Relaxed structures from a DFT study of these cases:
- Al in place of one Si atom in the top plane of the Ni/Si-terminated NiSi(010) surface; axes b < a < c
- Al in place of one Si atom 1.6 Å below the Ni/Si-terminated NiSi(010) surface; axes b < a < c
- Al in place of one Si atom 3.3 Å below the Ni/Si-terminated NiSi(010) surface; axes b < a < c
- Al in place of one Si atom 5.0 Å below the Ni/Si-terminated NiSi(010) surface; axes b < a < c

They can include metastable forms, forms that only their symmetry keeps from distorting, and reference structures, such as a clean host or a free molecule. Many lattices were held, and may come from another functional. Learned potentials proposed many of the starting structures, and made any amorphous part.

A slab (1 Al, 28 Ni and 27 Si atoms), relaxed in rev-vdW-DF2 with the first 16 atoms held:
56
Lattice="7.6088 0 0 -0.6272 7.5829 0 0 0 23.6" pbc="T T F"
Ni 6.301 1.15 5.5
Ni 0.941 2.583 5.5
Si 3.208 2.787 5.5
Si 6.317 3.427 5.5
Ni 2.183 4.942 5.5
Ni 4.431 6.374 5.5
Si 6.699 6.578 5.5
Si 2.199 7.218 5.5
Si 4.782 0.365 7.181
Si 0.283 1.005 7.181
Ni 2.55 1.209 7.181
Ni 4.799 2.641 7.181
Si 0.664 4.156 7.181
Si 3.774 4.796 7.181
Ni 6.041 5 7.181
Ni 0.681 6.433 7.181
Si 3.195 2.792 8.834
Si 6.32 3.414 8.836
Si 6.689 6.583 8.839
Si 2.204 7.205 8.837
Ni 6.291 1.14 8.868
Ni 0.929 2.572 8.871
Ni 2.172 4.933 8.876
Ni 4.424 6.364 8.868
Si 4.769 0.367 10.523
Si 0.282 0.983 10.528
Ni 2.555 1.211 10.509
Ni 4.798 2.643 10.514
Si 0.637 4.158 10.522
Si 3.787 4.773 10.517
Ni 6.047 5 10.519
Ni 0.677 6.441 10.525
Ni 2.18 4.929 12.143
Ni 6.286 1.137 12.19
Ni 0.929 2.57 12.169
Si 3.195 2.791 12.199
Si 6.31 3.404 12.198
Ni 4.422 6.369 12.183
Si 6.678 6.585 12.206
Si 2.223 7.218 12.184
Si 0.642 4.169 13.847
Ni 6.026 4.983 13.823
Ni 0.707 6.434 13.774
Si 4.78 0.369 13.902
Si 0.291 0.981 13.879
Ni 2.555 1.2 13.855
Ni 4.772 2.65 13.871
Si 3.756 4.812 13.867
Ni 6.281 1.144 15.412
Ni 0.898 2.564 15.403
Ni 2.114 4.93 15.407
Ni 4.359 6.353 15.433
Si 3.145 2.878 15.488
Si 6.368 3.437 15.507
Si 2.211 7.187 15.518
Al 6.775 6.556 15.622

A slab (1 Al, 28 Ni and 27 Si atoms), relaxed in rev-vdW-DF2 with the first 16 atoms held:
56
Lattice="7.6088 0 0 -0.6272 7.5829 0 0 0 23.6" pbc="T T F"
Ni 6.301 1.15 5.5
Ni 0.941 2.583 5.5
Si 3.208 2.787 5.5
Si 6.317 3.427 5.5
Ni 2.183 4.942 5.5
Ni 4.431 6.374 5.5
Si 6.699 6.578 5.5
Si 2.199 7.218 5.5
Si 4.782 0.365 7.181
Si 0.283 1.005 7.181
Ni 2.55 1.209 7.181
Ni 4.799 2.641 7.181
Si 0.664 4.156 7.181
Si 3.774 4.796 7.181
Ni 6.041 5 7.181
Ni 0.681 6.433 7.181
Si 3.197 2.787 8.833
Si 6.326 3.41 8.829
Si 6.692 6.584 8.839
Si 2.2 7.206 8.838
Ni 6.291 1.139 8.878
Ni 0.935 2.573 8.864
Ni 2.169 4.932 8.863
Ni 4.422 6.366 8.883
Si 4.747 0.377 10.527
Si 0.313 0.986 10.504
Ni 2.561 1.215 10.519
Ni 4.794 2.65 10.522
Si 0.639 4.162 10.518
Si 3.767 4.741 10.5
Ni 6.05 4.992 10.497
Ni 0.685 6.442 10.53
Ni 6.316 1.174 12.099
Ni 4.418 6.316 12.075
Ni 0.933 2.59 12.176
Si 3.201 2.762 12.24
Si 6.31 3.438 12.207
Ni 2.169 4.926 12.169
Si 6.668 6.603 12.193
Si 2.204 7.208 12.221
Al 4.866 0.312 13.876
Si 0.217 1.042 13.879
Ni 2.514 1.178 13.892
Ni 4.803 2.689 13.876
Si 0.643 4.183 13.863
Si 3.777 4.848 13.86
Ni 6.032 5.035 13.862
Ni 0.634 6.456 13.882
Ni 0.905 2.593 15.41
Ni 2.155 4.903 15.411
Ni 6.301 1.18 15.531
Si 3.166 2.843 15.455
Si 6.373 3.455 15.534
Si 6.618 6.689 15.517
Si 2.279 7.159 15.489
Ni 4.392 6.267 15.551

A slab (1 Al, 28 Ni and 27 Si atoms), relaxed in rev-vdW-DF2 with the first 16 atoms held:
56
Lattice="7.6088 0 0 -0.6272 7.5829 0 0 0 23.6" pbc="T T F"
Ni 6.301 1.15 5.5
Ni 0.941 2.583 5.5
Si 3.208 2.787 5.5
Si 6.317 3.427 5.5
Ni 2.183 4.942 5.5
Ni 4.431 6.374 5.5
Si 6.699 6.578 5.5
Si 2.199 7.218 5.5
Si 4.782 0.365 7.181
Si 0.283 1.005 7.181
Ni 2.55 1.209 7.181
Ni 4.799 2.641 7.181
Si 0.664 4.156 7.181
Si 3.774 4.796 7.181
Ni 6.041 5 7.181
Ni 0.681 6.433 7.181
Si 3.19 2.795 8.84
Si 6.348 3.421 8.819
Si 6.684 6.584 8.834
Si 2.203 7.193 8.825
Ni 6.295 1.136 8.859
Ni 0.93 2.575 8.878
Ni 2.169 4.931 8.871
Ni 4.419 6.361 8.883
Ni 4.84 2.658 10.438
Si 4.739 0.388 10.519
Si 0.271 0.983 10.528
Ni 2.534 1.186 10.47
Si 3.78 4.769 10.533
Ni 6.053 5.003 10.514
Ni 0.665 6.439 10.522
Si 0.661 4.157 10.551
Ni 6.262 1.145 12.177
Ni 0.887 2.557 12.177
Al 3.254 2.735 12.23
Si 6.27 3.415 12.21
Ni 2.177 4.977 12.178
Ni 4.408 6.391 12.18
Si 6.672 6.573 12.207
Si 2.176 7.258 12.214
Si 0.675 4.15 13.843
Si 4.778 0.4 13.907
Si 0.266 1 13.876
Ni 2.528 1.159 13.947
Si 3.779 4.807 13.876
Ni 6.057 4.993 13.882
Ni 0.649 6.428 13.863
Ni 4.852 2.669 13.997
Ni 0.918 2.557 15.421
Ni 2.137 4.909 15.426
Ni 4.41 6.353 15.423
Ni 6.306 1.119 15.465
Si 3.15 2.864 15.473
Si 6.67 6.634 15.528
Si 2.263 7.15 15.527
Si 6.438 3.421 15.559

A slab (1 Al, 28 Ni and 27 Si atoms), relaxed in rev-vdW-DF2 with the first 16 atoms held:
56
Lattice="7.6088 0 0 -0.6272 7.5829 0 0 0 23.6" pbc="T T F"
Ni 6.301 1.15 5.5
Ni 0.941 2.583 5.5
Si 3.208 2.787 5.5
Si 6.317 3.427 5.5
Ni 2.183 4.942 5.5
Ni 4.431 6.374 5.5
Si 6.699 6.578 5.5
Si 2.199 7.218 5.5
Si 4.782 0.365 7.181
Si 0.283 1.005 7.181
Ni 2.55 1.209 7.181
Ni 4.799 2.641 7.181
Si 0.664 4.156 7.181
Si 3.774 4.796 7.181
Ni 6.041 5 7.181
Ni 0.681 6.433 7.181
Ni 0.927 2.538 8.807
Si 3.181 2.805 8.837
Si 6.32 3.417 8.847
Ni 2.191 4.957 8.834
Si 2.198 7.225 8.848
Ni 6.287 1.137 8.877
Ni 4.421 6.38 8.879
Si 6.693 6.566 8.863
Si 4.766 0.382 10.536
Si 0.285 1.036 10.542
Ni 2.554 1.24 10.537
Ni 4.774 2.663 10.538
Si 3.728 4.799 10.541
Ni 6.002 4.999 10.531
Ni 0.687 6.495 10.533
Al 0.685 4.124 10.551
Ni 6.287 1.138 12.2
Si 3.176 2.804 12.239
Si 6.314 3.422 12.225
Ni 4.424 6.385 12.192
Si 6.693 6.565 12.196
Si 2.199 7.232 12.223
Ni 0.924 2.529 12.295
Ni 2.202 4.966 12.255
Si 4.787 0.368 13.902
Si 0.272 0.968 13.919
Ni 2.558 1.187 13.912
Ni 4.789 2.647 13.881
Si 0.654 4.179 13.885
Si 3.799 4.813 13.912
Ni 6.047 5.006 13.897
Ni 0.664 6.444 13.885
Ni 0.914 2.562 15.411
Ni 2.158 4.921 15.433
Ni 6.271 1.124 15.461
Si 3.164 2.861 15.51
Si 6.388 3.395 15.516
Ni 4.415 6.36 15.465
Si 2.274 7.18 15.535
Si 6.672 6.639 15.564
